Relaxed structures: amorphous SiO2/HfO2 with an oxide layer of 75% B and 25% Th

Each slab has the added oxide between SiO2 below and HfO2 above. Learned potentials melted, quenched and relaxed it. DFT then relaxed only its middle, for up to 12 steps.

A slab (B6Hf24O109Si24Th2), relaxed in r2SCAN:
165
Lattice="10.5 0 0 0 10.5 0 0 0 29" pbc="T T F"
O 2.121 7.28 5.335
O 0.8 4.905 5.351
O 3.674 9.359 5.64
O 4.831 1.484 5.745
O 0.813 2.128 5.696
O 10.127 7.461 5.706
O 3.021 3.514 5.812
Si 0.868 6.426 5.919
O 6.137 9.443 5.975
Si 1.425 3.586 6.099
O 0.05 10.174 6.109
Si 4.831 10.38 6.219
Si 3.241 7.932 6.307
Si 4.372 2.923 6.5
O 5.405 4.219 6.485
O 4.287 6.705 6.491
O 6.742 6.724 6.728
Si 9.913 8.779 6.66
Si 0.687 0.964 6.846
O 8.355 8.876 6.889
Si 6.857 8.357 6.971
Si 5.452 5.758 7.098
O 1.055 6.288 7.537
O 2.126 0.716 7.589
O 1.073 3.748 7.675
O 2.691 8.242 7.824
O 4.603 10.493 7.811
O 4.023 2.496 8.043
O 10.264 1.556 8.07
O 0.096 8.623 8.122
Si 3.498 0.993 8.441
Si 1.317 7.613 8.427
O 6.269 8.581 8.457
O 5.309 5.519 8.705
Si 0.381 2.865 8.829
O 9.752 3.792 9.65
O 3.321 0.89 9.997
O 1.31 7.297 10.011
Si 6.118 8.452 10.098
O 1.328 2.808 10.178
O 3.226 5.541 10.235
Si 4.851 5.662 10.216
O 5.46 7.066 10.64
O 7.626 8.438 10.744
O 5.053 9.446 10.745
O 5.601 1.267 11.016
Si 0.241 3.756 10.976
Si 2.056 6.266 11.04
O 5.412 4.569 11.243
Si 4.078 0.159 11.252
O 0.778 5.252 11.387
O 8.328 1.058 11.514
O 2.648 9.709 11.623
Th 9.159 7.253 11.721
Si 6.829 1.549 11.923
O 0.383 0.622 12.012
O 7.758 5.557 12.102
O 0.271 8.548 12.213
O 10.066 3.07 12.252
Si 9.622 1.5 12.42
Si 6.53 4.553 12.414
O 2.666 6.927 12.368
O 7.083 3.042 12.461
Si 1.294 9.824 12.46
O 4.051 0.77 12.803
O 6.548 0.749 13.504
B 2.818 6.664 13.718
O 5.786 4.779 13.857
O 9.096 1.358 13.954
O 10.267 5.811 14.015
Si 4.898 0.857 14.132
O 8.483 7.162 14.098
O 1.457 9.958 14.071
O 2.123 5.547 14.182
O 8.252 9.403 14.162
Si 7.909 0.445 14.545
B 0.881 5.158 14.546
O 3.606 7.377 14.534
B 9.037 6.004 14.617
B 7.727 8.226 14.593
O 4.891 2.35 14.747
O 1.958 1.687 14.76
B 1.25 0.514 14.938
Si 5.434 3.846 15.154
O 6.593 8.03 15.238
O 4.609 10.233 15.211
O 0.753 4.228 15.515
O 8.499 5.264 15.564
O 4.061 4.36 15.863
Hf 4.785 8.298 15.878
O 0.374 0.386 15.966
O 7.435 0.683 16.011
Hf 2.432 3.123 16.017
O 6.819 3.663 15.992
B 7.971 4.266 16.384
O 4.923 7.047 17.388
O 2.341 1.731 17.507
O 8.712 3.973 17.485
O 9.274 7.357 17.453
O 2.066 6.839 17.732
O 5.337 9.468 17.684
O 2.096 4.221 17.764
Th 0.107 5.742 17.769
Hf 0.329 0.175 17.941
O 5.352 1.529 17.887
O 2.106 9.598 17.869
Hf 7.022 0.259 17.97
O 8.942 9.974 17.978
O 5.356 4.408 18.076
Hf 3.752 5.561 18.189
Hf 3.74 0.364 18.317
O 0.112 1.88 18.968
O 7.465 1.791 19.143
Hf 8.92 8.247 19.243
Hf 5.548 3.016 19.347
Hf 5.53 8.054 19.35
Hf 1.968 2.935 19.375
Hf 8.877 3.146 19.41
O 7.242 7.14 19.35
Hf 1.985 8.138 19.374
O 0.181 7.076 19.578
O 3.598 1.746 19.74
O 0.169 4.297 19.731
O 3.768 6.957 19.68
O 7.033 9.627 19.735
O 3.569 4.284 19.849
O 3.746 9.523 19.839
O 0.316 9.582 19.76
O 7.238 4.191 19.909
O 1.944 3.137 21.468
O 5.441 3.139 21.47
O 8.943 3.134 21.472
O 1.943 8.385 21.484
O 5.441 8.386 21.484
O 8.942 8.383 21.483
O 1.944 0.411 21.671
O 5.446 0.411 21.674
O 8.944 0.406 21.676
O 1.943 5.663 21.669
O 5.448 5.663 21.674
O 8.945 5.661 21.67
Hf 0.194 4.549 21.954
Hf 7.196 4.549 21.957
Hf 3.694 4.551 21.954
Hf 0.195 9.797 21.967
Hf 3.694 9.799 21.967
Hf 7.192 9.797 21.969
Hf 1.945 1.888 23.053
Hf 5.444 1.887 23.055
Hf 8.945 1.883 23.056
Hf 1.944 7.13 23.063
Hf 5.446 7.132 23.065
Hf 8.945 7.129 23.063
O 0.197 3.178 23.425
O 3.69 3.179 23.425
O 7.19 3.176 23.427
O 0.194 8.425 23.439
O 3.693 8.425 23.439
O 7.189 8.423 23.441
O 0.194 0.739 23.486
O 3.694 0.74 23.484
O 7.194 0.738 23.489
O 0.193 5.983 23.485
O 3.694 5.984 23.483
O 7.199 5.983 23.488

A slab (B6Hf24O109Si24Th2), relaxed in r2SCAN:
165
Lattice="10.5 0 0 0 10.5 0 0 0 29" pbc="T T F"
O 8.537 1.519 5.334
O 7.318 6.586 5.436
O 7.627 9.33 5.37
O 8.149 4.062 5.609
O 9.685 7.836 5.566
O 0.241 3.421 5.676
O 1.026 5.926 5.84
Si 9.214 2.897 5.993
O 5.529 4.662 5.981
Si 8.112 7.9 6
Si 7.677 0.293 6.064
O 2.837 4.144 6.228
Si 7.079 5.138 6.17
Si 0.442 7.311 6.418
O 6.146 0.677 6.498
Si 1.261 4.443 6.478
O 1.574 8.473 6.684
Si 4.309 4.074 6.906
O 4.557 2.524 7.219
O 8.451 0.153 7.482
O 9.367 2.627 7.591
O 7.882 7.853 7.621
Si 5.653 1.527 7.817
O 7.405 5.312 7.762
O 10.353 6.924 7.869
O 3.285 7.091 7.982
O 0.984 4.418 8.097
Si 2.449 8.462 8.068
O 4.376 4.827 8.341
Si 8.473 1.536 8.351
O 7.002 2.208 8.42
O 3.362 9.729 8.416
Si 7.291 6.694 8.61
O 5.745 7.101 8.758
Si 4.351 6.326 8.917
O 5.158 0.702 9.127
O 2.933 1.867 9.427
Si 0.1 7.559 9.351
O 1.497 8.36 9.355
Si 3.628 0.374 9.536
Si 0.658 4.684 9.648
O 9.074 0.97 9.751
O 9.582 8.721 9.828
O 8.073 6.484 9.982
O 0.327 6.19 10.181
O 9.965 3.771 10.294
O 2.043 4.258 10.322
O 4.032 6.119 10.527
Si 9.531 10.165 10.595
Si 2.833 2.924 10.67
O 3.101 10.399 11.018
O 4.246 3.502 11.235
O 5.216 8.736 11.238
O 0.466 10.485 11.249
O 6.283 5.123 11.322
Si 7.58 6.049 11.464
Si 4.694 5.035 11.566
O 1.993 2.116 11.795
O 8.438 9.896 11.757
Si 1.842 0.502 11.907
Si 9.662 3.906 11.884
O 8.702 5.178 12.2
B 4.49 8.628 12.213
O 7.325 7.396 12.287
O 9.048 2.618 12.617
O 0.535 4.341 12.639
Si 7.916 8.799 12.793
O 4.501 5.363 13.179
O 3.754 8.44 13.281
O 1.878 0.187 13.478
O 9.189 8.312 13.732
O 6.847 9.523 13.739
O 2.897 3.805 13.842
Si 1.322 4.024 13.99
B 3.901 4.681 14.213
O 0.724 2.696 14.687
Th 8.826 2.479 14.795
Si 3.684 8.965 14.834
O 1.061 5.372 14.917
B 9.018 7.886 14.987
O 4.407 10.431 15.038
O 6.707 3.23 15.165
B 10.332 5.616 15.429
Th 1.767 0.778 15.599
O 4.152 4.774 15.554
O 9.884 6.951 15.579
O 2.284 9.007 15.571
Hf 6.293 9.705 15.586
O 4.777 8.093 15.734
O 9.508 4.582 15.812
O 9.84 0.806 15.878
O 8.114 8.349 15.906
O 6.849 1.063 15.997
B 6.381 2.368 16.119
O 5.74 2.754 17.316
O 2.987 2.506 17.427
Hf 4.217 4.154 17.433
O 8.344 2.621 17.537
O 0.967 10.306 17.548
O 8.033 5.916 17.597
O 6.162 9.238 17.595
O 0.324 2.69 17.723
Hf 9.202 7.561 17.693
O 0.153 6.063 17.765
O 5.15 6.069 17.791
Hf 4.507 7.981 17.812
Hf 9.6 0.912 17.953
Hf 9.432 4.315 17.989
O 8.89 9.528 18.077
O 3.707 9.909 18.335
O 2.686 7.679 18.669
O 2.721 4.629 18.805
B 4.022 0.488 19.119
Hf 6.86 2.614 19.119
Hf 1.743 2.72 19.083
Hf 6.699 5.969 19.152
Hf 1.463 6.175 19.233
Hf 1.712 9.624 19.19
Hf 7.188 9.487 19.266
O 7.929 0.909 19.373
O 8.016 7.619 19.384
O 5.29 0.837 19.532
O 5.429 4.189 19.534
O 7.989 4.275 19.465
O 5.495 7.872 19.642
O 0.312 7.977 19.576
O 0.289 0.857 19.678
O 2.871 1 19.675
O 0.276 4.353 19.668
O 1.39 2.602 21.301
O 6.637 2.607 21.28
O 1.389 6.107 21.304
O 6.636 6.111 21.283
O 1.39 9.609 21.302
O 6.635 9.618 21.279
O 4.108 2.609 21.484
O 9.363 2.604 21.488
O 4.106 6.111 21.481
O 9.363 6.108 21.491
O 4.106 9.61 21.482
O 9.362 9.607 21.486
Hf 5.225 0.86 21.763
Hf 10.48 0.856 21.783
Hf 5.224 4.36 21.764
Hf 10.477 4.356 21.786
Hf 5.223 7.862 21.762
Hf 10.479 7.858 21.785
Hf 2.645 2.606 22.883
Hf 7.886 2.605 22.869
Hf 2.645 6.108 22.883
Hf 7.886 6.108 22.87
Hf 2.645 9.608 22.884
Hf 7.886 9.609 22.868
O 6.593 0.864 23.24
O 6.592 4.362 23.237
O 6.593 7.867 23.233
O 1.349 0.86 23.26
O 3.794 0.857 23.3
O 9.035 0.855 23.302
O 1.348 4.357 23.26
O 3.792 4.36 23.298
O 9.032 4.355 23.301
O 1.349 7.859 23.26
O 3.793 7.858 23.299
O 9.033 7.859 23.303

A slab (B6Hf24O109Si24Th2), relaxed in r2SCAN:
165
Lattice="10.5 0 0 0 10.5 0 0 0 29" pbc="T T F"
O 0.289 7.352 5.296
O 8.168 8.371 5.295
O 5.524 9.154 5.426
O 7.539 0.433 5.454
O 8.546 5.795 5.504
O 2.95 8.216 5.501
O 7.878 3.098 5.83
Si 9.219 7.242 5.829
Si 7.068 9.426 5.896
O 3.415 0.221 6.156
O 9.895 1.526 6.223
O 10.325 4.081 6.201
Si 1.636 7.568 6.222
Si 4.06 9.236 6.155
Si 8.265 1.59 6.331
O 1.94 2.366 6.349
Si 8.732 4.411 6.322
Si 0.412 2.685 6.766
O 2.099 6.208 6.995
Si 2.875 1.327 7.2
O 9.375 7.399 7.446
O 1.203 8.597 7.412
O 7.112 9.356 7.528
O 4.313 8.902 7.707
O 4.19 2.051 7.846
O 7.849 1.303 7.91
O 8.316 4.594 7.866
Si 10.303 8.498 8.21
O 9.588 9.929 8.16
O 1.874 0.763 8.39
O 0.317 2.795 8.395
O 5.764 4.244 8.395
O 3.12 4.274 8.42
Si 2.657 5.803 8.47
Si 8.041 10.284 8.496
Si 4.426 3.384 8.749
O 3.954 6.67 8.926
Si 7.253 4.401 9.058
Si 4.103 8.25 9.164
Si 0.908 1.684 9.441
O 1.663 6.116 9.729
O 0.058 8.142 9.769
O 2.67 8.631 9.862
O 7.446 3.11 10.04
O 7.565 5.653 10.056
O 7.794 10.317 10.076
O 4.514 2.84 10.24
O 5.274 8.585 10.23
O 10.244 0.845 10.276
Si 1.476 7.636 10.339
O 1.608 2.531 10.605
O 10.118 5.041 11.008
Si 8.928 0.403 11.121
Si 8.631 5.557 11.312
Si 7.423 3.002 11.664
Si 4.418 3.173 11.809
Si 5.342 8.921 11.825
O 8.298 1.654 11.982
Th 1.366 4.203 12.049
O 3.6 4.533 12.018
O 8.701 7.021 11.953
O 1.565 7.575 11.956
O 4.968 10.493 12.04
O 9.183 9.681 12.145
O 5.941 2.916 12.321
O 8.036 4.367 12.294
O 6.764 8.635 12.508
O 2.405 10.055 12.536
O 3.445 2.077 12.558
O 4.14 8.095 12.604
Si 8.367 8.383 12.742
Si 3.679 0.529 12.88
Si 2.575 8.465 12.879
O 0.971 5.5 13.873
O 8.87 8.191 14.255
O 2.126 8.204 14.43
O 3.913 0.374 14.457
O 0.816 3.244 14.63
B 0.967 4.593 14.917
O 8.543 2.881 15.073
O 5.764 2.814 15.219
O 9.023 5.292 15.154
B 4.6 10.004 15.267
B 8.32 4.193 15.373
O 5.936 10.155 15.412
Hf 7.038 1.314 15.564
Th 10.229 7.157 15.639
B 2.533 8.723 15.683
B 5.837 4.016 15.798
O 8.825 0.477 15.863
O 3.85 9.055 15.924
Hf 10.398 1.919 16.009
O 4.845 4.862 16.074
O 7.179 4.406 16.247
O 1.107 5.161 16.153
O 1.557 1.02 16.527
O 1.558 8.765 16.609
O 9.32 8.475 17.381
O 6.897 1.273 17.55
O 10.309 3.2 17.487
O 9.691 5.954 17.898
O 2.76 6.504 17.868
O 6.401 6.456 17.9
O 9.993 0.658 18.041
Hf 4.412 5.262 17.959
Hf 8.303 10.182 18.025
O 3.024 3.936 18.223
Hf 1.246 4.759 18.231
Hf 7.826 5.012 18.216
Hf 1.485 10.426 18.174
O 5.889 3.977 18.691
O 5.707 9.348 18.666
O 3.362 9.616 18.878
B 4.652 10.13 19.044
O 0.884 8.742 19.215
O 8.227 3.39 19.308
Hf 9.764 7.505 19.277
Hf 6.496 2.195 19.384
Hf 2.624 7.637 19.448
Hf 10.039 2.288 19.451
Hf 6.41 7.64 19.474
O 8.146 8.766 19.535
O 4.858 0.835 19.676
O 8.078 0.898 19.828
O 0.722 3.741 19.807
O 1.065 6.31 19.825
O 4.542 6.615 19.798
O 1.121 0.955 19.861
O 8.025 6.223 19.883
O 2.823 2.172 21.533
O 6.32 2.169 21.532
O 9.823 2.167 21.531
O 2.816 7.42 21.527
O 6.322 7.418 21.529
O 9.825 7.417 21.529
O 2.821 4.894 21.722
O 6.323 4.892 21.723
O 9.822 4.889 21.718
O 2.823 10.146 21.724
O 6.322 10.142 21.721
O 9.822 10.142 21.72
Hf 1.073 0.762 22.014
Hf 4.573 0.763 22.015
Hf 8.073 0.76 22.014
Hf 1.071 6.012 22.011
Hf 4.572 6.01 22.011
Hf 8.074 6.009 22.012
Hf 2.821 3.427 23.116
Hf 6.322 3.425 23.114
Hf 9.822 3.425 23.113
Hf 2.82 8.674 23.112
Hf 6.321 8.675 23.111
Hf 9.822 8.674 23.112
O 1.072 2.134 23.487
O 4.573 2.135 23.488
O 8.072 2.133 23.483
O 1.07 4.576 23.541
O 4.571 4.576 23.541
O 8.073 4.575 23.541
O 1.071 7.383 23.485
O 4.568 7.385 23.479
O 8.074 7.383 23.481
O 1.071 9.825 23.541
O 4.572 9.825 23.541
O 8.071 9.824 23.54

A slab (B6Hf24O109Si24Th2), relaxed in r2SCAN:
165
Lattice="10.5 0 0 0 10.5 0 0 0 29" pbc="T T F"
O 8.62 4.161 5.283
O 0.747 5.16 5.441
O 5.714 4.137 5.475
O 2.702 7.331 5.568
O 5.277 7.773 5.755
O 3.892 2.138 5.903
O 7.341 6.293 5.892
Si 7.195 4.681 5.953
Si 10.064 4.243 6.102
O 3.81 9.864 6.08
O 3.202 4.806 6.191
Si 2.022 5.938 6.158
Si 4.367 3.67 6.325
Si 3.845 8.242 6.322
O 0.061 2.708 6.452
O 7.486 8.92 6.541
Si 6.628 7.547 6.608
O 9.301 0.423 6.721
Si 3.911 0.792 6.861
Si 8.727 9.537 7.372
O 7.202 4.192 7.491
O 1.394 6.51 7.54
O 9.757 8.275 7.454
Si 9.943 1.676 7.576
O 9.688 4.899 7.554
O 2.667 0.768 7.871
O 5.21 1.019 7.857
O 4.679 3.568 7.915
O 3.847 7.892 7.926
O 6.277 7.185 8.175
Si 0.535 7.675 8.261
Si 8.517 4.153 8.411
O 8.979 2.593 8.527
O 1.433 8.998 8.505
O 0.371 0.977 8.707
Si 5.148 2.332 8.843
O 8.257 10.079 8.822
Si 1.675 0.043 8.908
Si 4.896 7.31 9.033
O 6.484 2.822 9.632
O 8.409 5.061 9.733
O 0.207 7.042 9.714
O 4.768 8.655 9.896
O 4.16 1.849 9.996
O 4.519 6.041 9.958
O 2.231 0.202 10.446
Si 7.993 10.024 10.48
O 7.532 0.96 11.033
Si 7.045 2.473 11.128
Si 3.512 0.934 11.152
Si 0.724 6.636 11.181
O 6.848 9.04 11.161
O 9.398 9.658 11.196
Si 8.786 4.887 11.29
O 2.304 6.314 11.383
Si 5.235 8.894 11.398
Si 3.931 6.155 11.49
O 8.332 3.362 11.57
O 10.41 5.215 11.553
O 4.483 10.281 11.826
O 4.672 7.495 12.149
O 5.848 2.72 12.173
O 7.97 5.95 12.181
O 0.412 7.828 12.205
O 3.256 2.107 12.261
O 4.137 4.752 12.283
Si 9.854 9.007 12.628
Si 4.423 3.181 12.774
O 8.538 8.299 13.281
Si 8.377 6.721 13.572
O 0 9.994 13.714
O 9.758 6.18 14.137
O 9.404 3.48 14.233
Th 0.724 4.577 14.328
O 4.32 3.103 14.36
O 7.148 6.504 14.593
O 7.196 2.659 14.739
B 8.545 2.626 14.821
O 1.374 2.356 14.916
O 5.237 8.567 15.097
O 2.016 7.482 15.284
O 6.951 10.182 15.267
Th 0.453 0.396 15.701
O 9.009 1.634 15.705
B 6.358 9.068 15.737
O 2.783 0.266 15.78
O 2.417 4.549 15.812
B 6.749 6.072 15.791
Hf 3.157 2.568 15.896
O 5.367 5.98 16.046
Hf 3.884 7.468 15.983
B 0.925 7.342 16.144
Hf 6.871 1.383 16.248
O 0.421 6.07 16.361
O 4.776 0.983 16.641
B 3.854 10.451 16.557
O 7.537 5.603 16.832
O 0.456 8.431 16.864
O 6.793 8.5 16.925
O 3.875 9.202 17.228
O 6.743 3.157 17.489
O 2.101 2.233 17.606
O 4.005 3.826 17.588
O 0.129 3.874 17.737
Hf 1.917 4.968 17.78
O 3.261 6.666 17.79
Hf 5.688 4.911 17.915
O 10.304 0.47 18.006
O 7.732 0.64 18.002
Hf 9.303 5.41 18.065
B 9.009 0.447 18.732
O 0.627 6.343 18.805
O 8.78 7.213 18.819
O 5.671 6.833 18.864
Hf 7.08 8.331 18.885
Hf 0.154 8.287 18.981
Hf 0.539 2.259 19.142
Hf 3.863 8.175 19.146
Hf 3.636 2.442 19.254
Hf 7.107 2.36 19.308
O 5.353 1.491 19.414
O 8.606 4.318 19.498
O 2.006 8.934 19.483
O 8.932 9.617 19.46
O 9.072 1.591 19.634
O 2.078 4.033 19.577
O 5.431 9.323 19.593
O 5.538 4.078 19.675
O 2.075 1.322 19.877
O 0.21 2.976 21.241
O 3.709 2.982 21.238
O 7.217 2.976 21.24
O 0.213 8.225 21.248
O 3.712 8.23 21.246
O 7.221 8.225 21.249
O 0.209 0.253 21.443
O 3.711 0.255 21.438
O 7.213 0.252 21.442
O 0.212 5.504 21.441
O 3.713 5.508 21.433
O 7.214 5.505 21.438
Hf 1.962 4.394 21.722
Hf 5.462 4.395 21.721
Hf 8.963 4.391 21.726
Hf 1.959 9.642 21.731
Hf 5.461 9.643 21.73
Hf 8.963 9.64 21.734
Hf 0.21 1.731 22.828
Hf 3.71 1.731 22.822
Hf 7.211 1.729 22.826
Hf 0.213 6.977 22.833
Hf 3.714 6.978 22.828
Hf 7.216 6.976 22.831
O 1.959 3.026 23.197
O 5.459 3.025 23.192
O 8.96 3.025 23.202
O 1.966 5.831 23.25
O 5.463 5.832 23.249
O 1.961 8.274 23.204
O 5.464 8.274 23.202
O 8.966 8.272 23.211
O 1.961 0.585 23.253
O 5.459 0.585 23.251
O 8.959 0.583 23.256
O 8.962 5.83 23.254

A slab (B6Hf24O109Si24Th2), relaxed in r2SCAN:
165
Lattice="10.5 0 0 0 10.5 0 0 0 29" pbc="T T F"
O 6.755 5.609 5.383
O 3.919 6.022 5.374
O 9.316 6.219 5.391
O 10.026 8.776 5.39
O 8.464 3.611 5.558
O 1.366 6.71 5.556
O 8.96 0.891 5.772
Si 8.218 5.173 5.957
Si 10.4 7.28 5.958
O 2.693 2.35 6.07
O 5.055 3.831 6.125
Si 5.292 5.45 6.057
O 0.951 0.298 6.238
Si 9.948 10.167 6.24
Si 2.692 6.386 6.408
Si 8.991 2.382 6.477
Si 4.161 2.634 6.742
O 0.071 2.704 6.749
O 4.995 1.237 6.765
Si 1.38 1.749 6.836
O 3.12 7.67 7.302
O 5.401 6.365 7.424
O 5.299 9.043 7.376
O 2.547 5.173 7.501
O 8.339 5.241 7.576
O 10.437 7.407 7.589
O 9.418 9.768 7.738
O 8.08 2.36 7.831
Si 5.199 0.071 7.891
Si 4.609 7.704 7.959
O 3.86 3.095 8.264
O 1.715 1.569 8.399
O 6.625 0.3 8.599
Si 9.597 8.398 8.588
Si 3.162 4.442 8.829
O 3.906 0.121 8.869
O 8.208 7.57 8.857
Si 8.342 5.941 9.017
Si 7.565 1.488 9.134
Si 2.68 0.897 9.532
O 4.879 7.602 9.534
O 4.409 5.063 9.649
O 6.922 5.669 9.766
O 1.975 4.575 9.944
O 8.701 0.74 9.991
O 9.45 5.294 10.015
O 10.146 8.959 10.005
O 6.693 2.418 10.167
Si 5.449 6.188 10.15
O 3.103 2.146 10.456
O 2.166 10.254 10.553
Si 9.489 10.197 10.939
Si 2.152 5.103 11.487
O 0.111 0.653 11.638
Si 9.708 5.002 11.588
O 3.037 6.407 11.713
O 5.399 6.452 11.741
Si 6.401 2.572 11.756
Si 1.566 0.04 12.045
Si 3.293 2.377 12.031
O 0.66 5.626 11.957
O 9.688 3.465 12.124
O 8.792 9.383 12.139
O 6.786 4.061 12.226
O 4.89 2.305 12.289
O 2.708 3.852 12.371
B 4.212 6.745 12.389
O 7.331 1.489 12.513
O 8.66 5.87 12.542
O 2.478 1.189 12.78
O 1.338 9.228 12.932
Si 7.497 4.957 13.377
Th 10.043 8.066 13.498
O 4.186 7.264 13.606
B 7.838 1.047 13.676
Si 9.636 3.075 13.744
O 9.113 1.515 14.091
O 8.389 3.953 14.303
O 6.556 5.775 14.317
O 0.494 3.347 14.485
O 7.192 0.263 14.572
O 9.429 9.343 15.121
O 4.038 10.027 15.235
O 0.1 6.843 15.296
O 3.051 4.929 15.381
Th 4.73 6.316 15.533
B 2.954 9.401 15.741
Hf 5.676 0.299 16.002
O 2.422 1.879 15.968
Hf 1.712 3.758 16.042
O 2.99 8.071 16.108
O 1.777 10.063 16.088
Hf 8.936 0.369 16.18
B 1.571 0.91 16.251
B 10.23 7.186 16.519
O 7.359 1.647 16.696
O 0.256 1.255 16.776
O 6.559 6.958 16.86
O 8.911 7.245 16.984
O 0.29 4.661 17.148
B 7.762 6.433 17.121
O 6.206 9.396 17.116
O 5.213 4.372 17.387
O 4.922 1.374 17.523
O 0.52 7.732 17.548
O 7.921 5.216 17.703
O 4.232 6.773 17.94
Hf 6.343 2.889 17.975
O 9.137 10.125 18.019
Hf 2.507 7.783 18.102
O 2.541 3.84 18.167
Hf 5.763 8.15 18.638
O 3.521 9.305 18.608
O 2.114 1.006 18.789
Hf 0.214 0.949 18.936
Hf 0.839 4.651 18.962
Hf 4.075 4.863 19.021
Hf 9.483 8.232 19.007
Hf 4.027 0.75 19.217
O 7.627 7.659 19.197
O 2.279 6.11 19.346
O 7.63 3.369 19.386
O 4.976 2.842 19.62
O 9.944 6.18 19.613
O 0.156 2.847 19.672
Hf 7.857 5.261 19.701
O 5.798 6.034 19.744
O 5.56 9.9 19.75
O 0.307 9.612 19.77
O 4 1.057 21.358
O 9.25 1.062 21.355
O 4.004 4.558 21.358
O 9.253 4.563 21.357
O 4.006 8.063 21.361
O 9.257 8.055 21.358
O 1.275 1.057 21.551
O 6.525 1.058 21.554
O 1.279 4.558 21.553
O 6.529 4.559 21.552
O 1.284 8.057 21.552
O 6.531 8.056 21.554
Hf 0.161 2.808 21.839
Hf 5.41 2.808 21.841
Hf 0.163 6.308 21.842
Hf 5.415 6.307 21.842
Hf 0.164 9.806 21.838
Hf 5.412 9.806 21.843
Hf 2.746 1.056 22.94
Hf 7.995 1.058 22.939
Hf 2.746 4.555 22.942
Hf 7.998 4.558 22.941
Hf 2.75 8.056 22.943
Hf 8 8.056 22.942
O 4.038 2.807 23.31
O 9.288 2.81 23.308
O 4.041 6.305 23.311
O 9.292 6.307 23.314
O 4.041 9.808 23.316
O 9.29 9.81 23.306
O 1.597 2.805 23.368
O 6.848 2.809 23.369
O 1.6 6.308 23.372
O 6.851 6.307 23.371
O 1.599 9.805 23.367
O 6.85 9.806 23.368

A slab (B6Hf24O109Si24Th2), relaxed in r2SCAN:
165
Lattice="10.5 0 0 0 10.5 0 0 0 29" pbc="T T F"
O 10.09 9.16 5.237
O 9.346 1.275 5.321
O 10.116 6.56 5.306
O 9.196 4.045 5.452
O 2.081 8.043 5.546
Si 0.441 7.893 5.818
O 7.469 5.895 5.987
Si 9.2 10.285 6.013
Si 9.087 5.543 6.098
O 4.703 9.292 6.136
O 7.614 9.796 6.109
Si 9.341 2.633 6.242
O 5.853 1.203 6.303
O 4.55 5.86 6.293
Si 3.198 8.731 6.618
Si 6.062 10.117 6.648
O 5.995 3.833 6.764
Si 6.083 5.442 6.76
O 0.166 2.857 7.144
Si 6.465 2.39 7.246
O 8.076 2.392 7.221
O 2.293 9.936 7.213
O 10.027 10.475 7.418
Si 3.392 6.002 7.494
O 0.282 7.858 7.46
O 1.754 5.787 7.561
O 9.614 5.577 7.674
O 3.493 7.612 7.771
Si 1.002 10.329 8.112
O 6.267 6.156 8.203
Si 0.398 6.431 8.27
O 6.15 9.936 8.264
O 3.85 4.76 8.464
O 1.461 1.271 8.693
Si 0.568 2.601 8.686
O 6.029 2.026 8.764
O 1.486 3.815 9.186
Si 6.272 0.55 9.439
O 9.717 2.363 9.491
O 1.005 9.452 9.462
Si 2.922 4.281 9.7
Si 6.474 5.667 9.817
O 7.623 4.486 9.948
O 0.347 6.583 9.875
O 7.791 0.522 10.056
O 5.034 0.244 10.406
O 5.159 5.048 10.537
Si 9.067 1.38 10.607
O 7.007 6.918 10.747
Si 1.028 9.988 10.996
O 10.302 0.527 11.217
O 2.919 4.086 11.217
O 2.454 6.902 11.253
Si 0.86 7.125 11.343
Si 7.997 3.96 11.462
O 2.509 10.498 11.452
Si 4.062 0.497 11.702
O 8.534 2.441 11.673
O 4.774 7.71 11.712
O 0.571 8.641 11.766
O 9.196 4.931 11.941
O 4.169 2.038 12.06
Si 6.343 7.52 12.123
Hf 4.732 3.925 12.296
O 6.713 4.009 12.389
Si 3.538 7.031 12.446
O 6.934 9.023 12.412
B 10.311 5.039 12.673
O 0.382 6.306 12.671
O 4.822 10.097 12.836
B 6.211 10.104 12.799
O 6.815 0.802 13.07
O 3.871 5.625 13.177
O 0.411 4.065 13.383
O 6.388 6.671 13.481
O 2.992 7.92 13.727
B 7.622 1.28 14.04
O 5.093 3.565 14.351
O 8.644 0.65 14.667
O 7.291 2.462 14.748
B 6.383 3.521 14.85
O 0.524 9.027 14.91
O 3.025 10.451 14.872
Si 0.721 3.798 14.958
Si 3.422 8.885 14.977
O 0.922 2.211 15.098
Th 5.148 5.984 15.264
O 4.946 8.613 15.442
O 6.755 4.557 15.627
O 1.996 4.655 15.571
Hf 0.733 0.329 15.693
O 9.973 4.492 15.757
Th 0.644 7.114 15.791
O 5.961 0.569 16.162
O 2.675 8.143 16.284
Hf 3.991 1.023 16.448
O 6.763 7.267 16.38
Hf 7.936 1.18 16.572
O 9.049 7.8 16.623
B 7.994 6.924 16.822
O 9.757 0.192 17.004
O 2.072 0.268 17.146
O 3.703 2.762 17.167
Hf 5.958 9.081 17.307
O 4.013 5.557 17.441
O 8.301 2.741 17.64
Hf 2.432 4.18 17.622
O 8.251 5.785 17.554
O 0.804 5.769 17.713
Hf 9.656 4.115 17.769
O 0.804 3.111 18.012
O 0.719 8.383 18.009
O 4.39 10.319 17.972
O 7.511 10.285 17.965
Hf 2.728 9.1 18.259
Hf 9.205 9.146 18.339
O 4.625 7.996 18.406
O 7.309 8.071 18.721
Hf 4.21 6.256 19.323
Hf 7.848 6.333 19.501
Hf 0.767 6.702 19.476
O 2.569 4.971 19.679
O 2.549 7.597 19.694
O 9.526 5.008 19.752
O 6.037 5.437 19.807
O 9.515 7.648 19.779
O 10.05 10.414 19.836
O 2.02 10.367 19.858
B 0.792 0.3 20.208
O 0.789 0.915 21.526
O 4.301 0.909 21.531
O 7.801 0.914 21.528
O 0.784 6.162 21.524
O 4.3 6.159 21.525
O 7.788 6.165 21.526
O 0.79 3.639 21.717
O 4.293 3.633 21.715
O 7.79 3.638 21.719
O 0.795 8.889 21.713
O 4.298 8.886 21.718
O 7.796 8.887 21.724
Hf 2.541 4.752 22.005
Hf 6.041 4.756 22.009
Hf 9.539 4.757 22.008
Hf 2.546 10.005 22.01
Hf 6.048 10.005 22.013
Hf 9.546 10.009 22.01
Hf 0.79 2.172 23.109
Hf 4.294 2.171 23.11
Hf 7.793 2.171 23.11
Hf 0.792 7.422 23.104
Hf 4.295 7.419 23.107
Hf 7.794 7.419 23.111
O 2.543 0.88 23.477
O 6.049 0.881 23.482
O 9.546 0.881 23.484
O 2.542 3.321 23.535
O 6.039 3.322 23.539
O 9.54 3.323 23.537
O 2.542 6.129 23.469
O 6.043 6.129 23.483
O 9.539 6.131 23.479
O 2.543 8.569 23.535
O 6.043 8.571 23.54
O 9.548 8.572 23.537
